Relaxed structures: amorphous Si57Al23Ti20 oxide

A learned potential made each cell by melting and quenching, and DFT then relaxed it at 0 K.

A cell of the glass, with its volume free (Al8O66Si20Ti7), relaxed in r2SCAN+rVV10:
101
Lattice="11.1559 0 0 0 11.1559 0 0 0 11.1559" pbc="T T T"
Si 9.93 5.242 0.083
O 6.688 10.422 0.127
O 0.032 10.083 0.296
Si 8.324 10.36 0.286
Al 7.2 6.544 0.443
O 0.25 1.797 0.58
O 2.264 8.899 0.61
Si 7.764 3.602 0.859
Al 5.67 9.236 1.081
Si 1.807 1.832 1.168
O 7.043 4.972 1.153
O 2.094 0.237 1.399
Si 1.3 9.965 1.38
O 10.668 7.777 1.492
O 6.629 7.848 1.607
O 10.318 5.208 1.668
O 8.7 10.135 1.833
O 8.441 2.924 2.113
O 4.854 10.244 2.17
O 1.804 2.731 2.452
Si 10.297 6.613 2.504
O 0.79 9.698 2.897
O 7.564 0.737 3.343
O 8.837 6.8 3.4
Si 8.438 10.54 3.378
O 6.08 5.914 3.666
Ti 6.585 7.6 3.707
Si 4.489 10.005 3.702
Ti 8.125 2.39 3.855
Al 0.877 2.484 3.883
O 11.121 6.499 3.928
O 10.254 2.434 4.02
O 5.053 8.477 3.954
O 7.655 9.279 4.067
O 2.938 10.031 4.06
O 6.643 3.362 4.161
O 4.124 4.278 4.302
Si 1.377 10.359 4.3
O 9.74 10.707 4.316
O 1.004 0.779 4.377
O 5.11 0.001 4.646
Si 5.702 4.604 4.56
Si 9.758 6.688 4.844
O 1.632 3.499 5.055
Ti 10.128 1.089 5.338
Si 3.172 3.583 5.404
O 8.53 1.756 5.611
O 9.349 5.366 5.696
O 9.626 8.007 5.719
O 3.815 2.135 5.75
O 6.901 7.597 5.795
Al 8.142 8.897 5.776
O 1.087 9.802 5.826
Si 4.57 0.731 5.992
O 5.857 5.001 6.094
O 3.011 7.909 6.41
O 8.064 10.351 6.685
O 5.917 0.983 6.828
O 11.042 1.658 6.846
O 3.204 4.625 6.764
O 3.586 10.834 6.777
Al 6.412 6.352 6.987
Ti 2.456 9.463 7.06
Al 3.202 6.416 7.224
Si 9.221 5.296 7.336
Si 6.998 0.021 7.546
O 9.448 3.724 7.79
O 7.824 5.857 7.865
O 10.475 6.142 7.902
Si 10.764 2.756 7.969
O 4.844 6.617 8.017
O 0.895 3.615 8.371
O 1.891 6.088 8.394
O 3.191 2.292 8.493
Ti 2.684 3.987 8.504
O 6.23 10.107 8.471
O 7.711 1.126 8.55
O 2.645 9.172 8.959
Si 0.41 6.373 9.066
O 10.272 1.89 9.282
O 4.038 4.695 9.541
O 1.533 0.574 9.654
Si 4.663 6.192 9.659
O 0.229 7.816 9.745
Si 2.98 1.361 9.809
Ti 8.393 2.061 9.847
Al 5.468 10.484 9.927
O 4.281 0.512 10.008
O 0.073 5.308 10.288
O 6.057 6.533 10.31
O 3.43 7.017 10.335
Si 3.104 8.595 10.405
Ti 11.071 0.626 10.489
O 8.864 9.161 10.556
O 4.646 9.143 10.765
O 9 0.603 10.908
O 9.06 3.878 10.913
O 7.046 2.541 10.973
O 8.937 6.541 11.044
Al 10.32 8.336 11.028
O 2.744 2.351 11.101

A cell of the glass, with its volume free (Al8O66Si20Ti7), relaxed in r2SCAN+rVV10:
101
Lattice="11.023 0 0 0 11.023 0 0 0 11.023" pbc="T T T"
O 8.898 0.418 0.05
O 4.521 2.34 0.188
Si 10.248 1.252 0.323
O 2.94 10.992 0.265
O 5.718 0.078 0.54
Si 2.817 5.948 0.484
O 7.668 9.125 0.567
Si 1.576 10.26 0.594
O 9.926 5.218 0.682
O 0.385 0.287 0.848
O 10.526 7.851 0.774
Al 5.947 9.341 0.98
Si 5.408 1.52 1.245
Ti 7.617 6.833 1.318
O 10.058 2.384 1.444
O 1.434 5.709 1.441
O 3.852 6.481 1.573
O 6.701 2.378 1.702
Al 10.638 6.449 1.738
O 6.948 5.277 1.844
O 6.177 7.765 1.955
O 1.661 9.421 2.014
O 4.598 9.483 2.336
O 4.588 1.148 2.605
O 8.962 6.965 2.633
Al 4.518 7.673 2.587
Ti 7.095 3.747 2.843
Al 1.431 5.166 3.131
Ti 10.042 2.448 3.232
Si 4.399 10.76 3.35
O 0.786 3.548 3.437
O 8.834 3.716 3.415
O 9.146 0.796 3.51
O 0.086 6.298 3.491
Si 1.575 9.896 3.556
O 0.349 10.865 3.92
O 2.91 10.7 3.966
O 3.827 7.416 4.123
O 6.15 3.678 4.332
O 9.432 9.057 4.335
Ti 9.62 7.225 4.361
Si 9.827 10.652 4.424
O 2.545 5.112 4.485
O 1.322 8.585 4.471
O 5.531 10.592 4.492
O 10.604 2.362 5.23
Si 3.375 6.339 5.21
Ti 1.108 3.503 5.337
O 8.447 6.147 5.31
O 7.939 2.056 5.733
Al 6.44 2.92 5.892
O 5.875 8.35 5.932
O 9.676 0.09 5.992
Si 1.237 8.2 6.032
Si 5.493 9.921 5.967
O 4.697 5.944 6.07
Si 9.405 1.691 6.196
O 2.457 2.956 6.317
O 0.353 4.828 6.269
O 2.329 7.018 6.303
O 10.825 7.441 6.279
O 3.955 9.895 6.435
O 4.978 2.317 6.655
Si 7.904 5.673 6.771
Si 5.437 7.139 6.944
O 6.468 10.778 6.902
O 7.209 4.191 7.038
O 1.473 9.469 7.004
Si 3.526 2.233 7.362
O 2.692 0.83 7.537
O 6.877 6.654 7.469
Si 2.828 10.255 7.513
O 9.868 2.324 7.608
Ti 10.973 5.934 7.625
O 9.192 5.762 7.766
O 4.546 7.464 8.193
Si 6.503 0.385 8.406
O 7.219 1.814 8.45
O 3.474 2.998 8.789
Al 7.079 3.483 8.772
O 11.018 4.456 8.908
O 5.013 0.51 8.977
Si 10.118 3.088 8.98
O 3.207 9.664 8.968
O 7.345 10.321 9.256
O 10.845 6.987 9.351
O 8.696 3.821 9.513
O 5.723 4.082 9.63
Al 3.767 8.066 9.571
O 9.622 9.253 9.761
O 10.719 2.029 10.004
Si 4.286 3.512 10.105
Ti 9.428 5.614 10.089
O 2.625 6.996 10.312
Si 10.831 8.345 10.313
Al 4.286 10.619 10.257
O 1.122 9.27 10.404
Si 8.379 10.032 10.44
O 7.971 6.53 10.511
O 4.843 8.916 10.681
O 3.31 4.546 10.881

A cell of the glass, with its volume free (Al8O66Si20Ti7), relaxed in r2SCAN+rVV10:
101
Lattice="11.0852 0 0 0 11.0852 0 0 0 11.0852" pbc="T T T"
Al 5.672 2.203 0.023
O 2.297 8.107 0.145
O 0.603 3.618 0.217
O 6.875 3.434 0.26
O 2.327 1.633 0.446
O 9.268 2.014 0.71
Ti 4.81 4.747 0.695
O 5.808 0.339 0.762
Si 11.029 4.969 0.828
O 9.45 4.779 0.854
O 10.704 10.97 1.06
O 3.117 4.765 1.445
O 4.755 2.761 1.455
O 11.064 8.415 1.583
O 5.547 5.925 1.729
Al 3.31 1.914 1.84
O 5.056 8.957 2.012
Si 11.043 9.868 2.245
O 0.656 5.035 2.314
O 3.747 0.393 2.617
Al 4.839 7.278 2.6
Ti 5.49 10.488 2.613
Ti 9.458 1.989 2.694
Si 2.17 4.649 2.721
O 3.121 7.288 2.892
O 1.388 10.226 2.884
O 2.286 2.929 3.036
O 0.084 1.602 3.053
O 9.157 3.536 3.341
O 9.854 9.885 3.335
O 7.159 10.069 3.252
O 8.549 0.986 3.872
Si 8.514 10.452 4.028
Ti 2.754 10.572 4.009
Si 1.2 2.151 4.081
O 7.193 4.929 4.102
O 5.567 7.079 4.146
O 2.551 5.235 4.174
O 9.662 5.828 4.317
O 0.799 7.222 4.348
Si 2.422 7.285 4.327
Si 8.69 4.562 4.535
O 4.775 10.516 4.603
O 2.019 0.964 4.8
O 2.662 8.901 4.844
Si 6.153 5.83 4.945
O 0.467 3.21 5.014
Si 10.736 6.56 5.249
O 5.043 4.849 5.555
O 8.555 9.957 5.582
Al 3.381 5.072 5.816
O 3.041 6.838 5.888
O 8.818 3.931 6.002
O 9.902 7.711 6.017
O 7.065 6.493 6.165
Si 5.024 10.207 6.207
O 0.267 5.517 6.328
Si 0.767 3.977 6.441
O 5.858 8.826 6.372
O 2.361 3.914 6.587
Al 2.839 8.411 6.746
Si 9.159 8.928 6.655
O 5.838 0.329 6.935
O 1.161 8.686 7.024
O 3.659 9.941 7.002
Si 6.591 7.646 7.161
O 0.875 0.254 7.646
O 9.274 1.374 7.627
Ti 8.62 3.031 7.645
O 0.012 3.193 7.609
O 6.825 2.674 7.719
O 7.974 8.409 7.715
O 4.249 2.309 7.792
Si 5.692 1.587 7.931
O 10.016 9.63 7.877
Si 0.615 9.806 7.99
Al 10.935 1.543 8.098
O 3.895 5.042 8.179
O 5.78 6.993 8.375
O 3.313 7.689 8.553
Si 3.706 3.49 8.77
Si 4.355 6.437 8.936
O 2.196 3.09 9.256
O 8.922 3.621 9.318
O 5.82 1.015 9.541
O 1.17 9.43 9.492
Ti 8.635 9.427 9.49
Al 2.913 8.932 9.848
O 9.121 0.029 10.02
O 0.158 1.509 9.983
O 4.624 3.379 10.11
O 6.863 9.597 10.076
O 4.221 10.017 10.098
O 9.701 8.409 10.313
Si 5.661 10.616 10.39
O 4.464 6.082 10.475
Si 1.442 2.511 10.551
Si 10.082 0.817 11.003
Al 8.54 3.646 11.006
O 0.373 6.189 10.951
Ti 0.538 7.969 11.021

A cell of the glass, with its volume free (Al8O66Si20Ti7), relaxed in r2SCAN+rVV10:
101
Lattice="11.1747 0 0 0 11.1747 0 0 0 11.1747" pbc="T T T"
Al 7.392 0.627 -0.001
O 6.53 2.358 0.043
O 7.238 4.955 0.286
O 9.504 6.455 0.418
O 10.631 2.327 0.736
O 8.847 0.502 0.809
Si 10.831 5.637 0.838
O 5.93 0.143 0.865
O 0.762 6.822 0.932
O 3.627 1.773 0.955
Si 6.49 3.73 0.983
O 4.936 4.249 1.051
Si 3.341 9.39 1.292
O 3.078 7.838 1.582
O 2.022 10.258 1.579
Si 9.908 1.27 1.727
O 2.65 5.349 1.961
Si 1.95 6.81 2.005
O 10.998 0.269 2.346
Si 4.128 4.81 2.335
O 10.666 4.863 2.255
O 4.571 9.75 2.274
O 7.004 3.408 2.467
Si 5.644 10.948 2.46
Al 3.554 1.786 2.681
Si 1.281 10.992 2.833
O 9.15 2.021 2.936
O 4.966 5.923 3.147
O 7.066 10.565 3.073
O 9.393 9.396 3.161
O 4.988 0.976 3.267
O 2.135 1.058 3.341
O 3.796 3.491 3.297
O 1.27 7.169 3.461
Si 8.056 2.977 3.654
O 9.702 6.805 3.665
Si 10.139 5.244 3.769
Ti 10.638 8.359 3.918
O 1.152 9.771 3.966
O 8.882 4.293 4.138
Si 8.224 10.061 4.077
O 3.743 8.192 4.581
Ti 4.615 6.655 4.825
O 8.975 0.077 4.91
O 7.241 2.298 4.866
O 0.152 5.16 4.874
Al 1.463 6.272 4.993
Al 3.707 3.821 5.057
O 2.974 5.452 5.087
O 7.564 9.073 5.125
Al 2.451 9.269 5.131
O 5.192 4.611 5.556
O 10.456 8.543 5.637
O 3.388 2.266 5.682
O 5.841 7.127 6.027
O 2.781 10.718 6.016
O 1.768 7.785 6.079
Al 6.437 1.707 6.279
Al 7.203 8.08 6.442
Ti 9.235 0.566 6.61
Si 3.43 0.908 6.559
O 5.074 0.542 6.696
O 10.037 2.2 6.744
O 7.562 4.905 6.697
Si 6.03 4.474 6.939
O 8.708 7.172 6.962
O 7.5 0.654 7.263
O 5.973 2.949 7.374
O 10.103 4.805 7.378
Si 8.728 5.62 7.519
Ti 10.04 8.596 7.54
O 10.124 10.44 7.451
O 1.094 3.339 7.713
Si 10.638 3.314 7.747
Si 1.753 7.548 7.721
O 2.5 6.122 7.911
O 7.192 9.133 7.879
O 2.815 1.34 8.023
O 5.357 5.401 8.113
O 0.197 7.527 8.102
Ti 5.924 10.92 8.324
O 2.457 8.705 8.586
O 4.864 9.481 8.625
Si 2.192 2.663 8.731
Ti 3.826 5.529 8.995
O 8.355 5.712 9.082
O 3.309 3.771 9.169
O 10.168 2.914 9.276
O 9.315 8.663 9.274
Si 7.777 9.081 9.424
O 5.216 0.842 9.498
Si 3.789 8.695 9.541
O 7.409 10.645 9.815
O 4.055 7.123 9.911
O 1.376 2.297 10.091
O 7.097 8.006 10.434
Si 11.169 2.999 10.574
Ti 7.989 6.386 10.678
O 0.165 4.588 10.892
O 3.664 9.571 10.892
Al 4.907 1.382 11.128

A cell of the glass, with its volume free (Al8O66Si20Ti7), relaxed in r2SCAN+rVV10:
101
Lattice="11.3784 0 0 0 11.3784 0 0 0 11.3784" pbc="T T T"
O 1.437 10.404 0.065
O 10.326 6.687 0.217
Si 1.63 0.41 0.891
Al 7.748 0.676 0.996
Si 2.783 4.854 1.045
O 1.212 5.279 0.981
O 6.257 1.581 1.145
Si 6.396 3.167 1.287
O 8.064 3.287 1.425
O 7.626 6.311 1.377
O 3.06 0.329 1.686
O 3.754 5.911 1.723
O 5.521 10.362 1.786
O 2.934 3.441 1.875
O 0.514 0.591 2.07
O 10.014 4.912 2.298
O 8.023 11.025 2.353
Si 9.123 3.593 2.636
O 5.82 3.684 2.73
O 7.187 8.539 2.798
Si 6.815 10.072 2.811
O 10.098 2.337 2.853
Si 7.34 6.925 2.867
Ti 4.21 11.348 2.981
Si 0.047 1.51 3.311
Al 4.325 6.169 3.323
O 11.231 7.145 3.439
Si 10.111 5.968 3.538
O 6.038 6.286 3.519
Ti 2.983 2.981 3.582
O 1.261 2.488 3.82
O 8.683 6.684 3.764
O 4.098 1.594 3.856
O 8.195 3.994 3.904
O 3.555 7.517 4.018
O 3.374 10.172 3.979
Si 6.676 3.453 4.137
O 6.984 1.841 4.168
O 6.097 10.631 4.192
O 3.465 4.778 4.275
O 10.316 9.43 4.417
O 11.051 0.605 4.584
Si 11.332 8.208 4.685
O 10.585 5.011 4.791
Si 3.028 8.786 4.781
O 1.42 8.792 4.871
Ti 7.067 0.483 5.28
Si 10.253 10.786 5.297
O 5.964 3.952 5.44
O 8.693 11.2 5.414
Si 3.249 4.985 5.915
O 10.921 7.388 6.055
O 1.768 5.564 6.193
Ti 11.337 5.65 6.274
O 3.654 8.862 6.268
O 3.347 3.435 6.489
O 4.45 5.769 6.636
O 10.868 10.474 6.742
O 6.81 1.237 6.898
Al 5.567 4.474 7.064
O 10.751 4.626 7.675
O 6.901 3.745 7.915
Ti 4.32 9.106 7.911
O 4.681 10.895 7.974
Si 6.902 2.179 8.212
Al 3.177 3.098 8.186
O 5.803 8.149 8.412
Si 10.931 10.572 8.356
O 0.443 0.467 8.745
O 1.526 3.342 8.699
O 4.526 4.072 8.772
O 3.104 1.486 8.909
Si 0.131 4.17 9.012
O 0.272 9.24 8.977
O 9.438 10.638 8.956
O 5.678 1.656 9.147
O 8.248 1.841 9.1
Si 4.46 0.571 9.19
O 3.082 8.909 9.182
Al 1.207 1.726 9.585
O 10.857 2.894 9.8
Al 8.498 0.229 9.946
O 0.457 5.47 9.861
Si 6.17 7.545 9.889
O 5.356 6.143 10.048
O 7.754 7.166 10.028
Ti 1.58 9.089 10.197
Si 4.798 4.679 10.302
Al 9.195 2.8 10.375
O 8.764 4.463 10.549
O 4.415 11.188 10.585
O 3.296 4.582 10.899
O 5.697 8.578 11.011
O 7.239 10.963 10.982
O 1.398 7.559 11.105
Ti 8.622 6.118 11.235
O 9.077 1.279 11.33
O 1.555 1.641 11.256
Si 0.472 6.256 11.285
O 5.804 3.915 11.352
Al 5.639 10.245 11.36

A cell of the glass, with its volume free (Al8O66Si20Ti7), relaxed in r2SCAN+rVV10:
101
Lattice="11.4972 0 0 0 11.4972 0 0 0 11.4972" pbc="T T T"
O 8.544 1.714 0.144
Si 3.73 8.669 0.064
O 4.495 0.483 0.158
O 6.392 3.254 0.442
O 3.141 7.217 0.398
O 1.083 10.895 0.44
O 10.509 3.509 0.548
Si 8.731 9.104 0.71
O 9.885 10.21 0.842
O 6.788 6.681 0.937
O 7.289 9.921 0.88
Al 2.97 3.138 1.005
O 1.624 2.072 1.184
Si 7.56 2.448 1.209
O 2.716 4.772 1.283
O 9.119 5.645 1.481
O 3.882 9.407 1.467
Si 4.999 1.078 1.6
Si 2.65 6.291 1.665
O 6.65 1.128 1.795
Ti 1.138 0.55 1.864
O 4.2 2.368 1.995
Al 9.876 4.186 2.016
Si 8.031 6.624 2.022
O 8.689 8.159 2.023
O 1.138 6.728 2.063
O 8.435 3.15 2.343
Ti 6.958 10.642 2.501
O 10.995 0.645 2.706
O 4.983 11.289 2.691
Si 3.671 10.238 2.838
O 2.418 11.231 2.854
O 3.619 6.473 3.007
O 11.143 4.717 3.132
O 8.546 11.07 3.14
Si 0.34 6.134 3.378
O 7.49 6.503 3.532
O 6.481 9.257 3.689
Si 10.067 11.31 3.715
O 10.706 7.23 3.794
O 10.751 9.871 4.042
O 3.783 9.326 4.104
Al 7.539 7.96 4.41
Si 3.153 6.144 4.524
O 1.527 6.226 4.549
Si 10.535 8.459 4.802
O 9.839 0.62 5.107
Al 5.157 8.96 5.098
O 3.476 4.696 5.208
O 8.97 8.467 5.362
O 4.07 7.212 5.517
O 6.602 8.148 5.914
O 0.019 8.236 6.037
O 5.175 10.419 6.121
O 7.961 10.792 6.547
Si 9.379 0.156 6.575
O 5.398 3.91 6.742
Si 3.844 4.322 6.755
Al 7.853 8.957 6.939
O 6.216 1.438 7.066
O 10.407 10.478 7.067
Si 3.718 7.216 7.177
O 2.359 8.054 7.183
Si 0.816 7.643 7.313
Ti 6.119 11.182 7.343
O 10.416 3.933 7.453
O 9.361 1.395 7.577
O 3.003 3.208 7.595
O 7.813 3.492 7.572
O 3.62 5.682 7.622
O 0.648 6.112 7.614
Si 6.303 2.951 7.675
Si 9.281 2.98 8.014
O 4.752 7.978 8.078
O 9.173 8.374 8.191
Si 10.467 9.487 8.332
O 6.849 9.589 8.321
O 0.279 8.606 8.529
Al 11.221 5.009 8.57
O 4.838 10.922 8.94
Al 5.339 9.195 9.096
O 5.757 2.847 9.168
Ti 2.354 2.93 9.281
O 0.917 3.908 9.426
O 10.085 6.131 9.418
O 7.432 6.757 9.427
O 2.346 1.043 9.491
Si 8.977 7.245 9.54
O 9.409 3.07 9.628
O 10.242 10.348 9.633
Ti 3.54 11.421 10.182
O 5.19 5.344 10.471
O 3.023 9.665 10.486
Al 5.316 3.606 10.63
O 5.191 8.433 10.736
O 10.935 1.257 10.808
O 3.556 3.164 10.776
Ti 6.177 6.708 10.77
O 8.944 8.214 10.866
Si 9.874 2.467 11.047
Ti 10.965 11.02 11.137
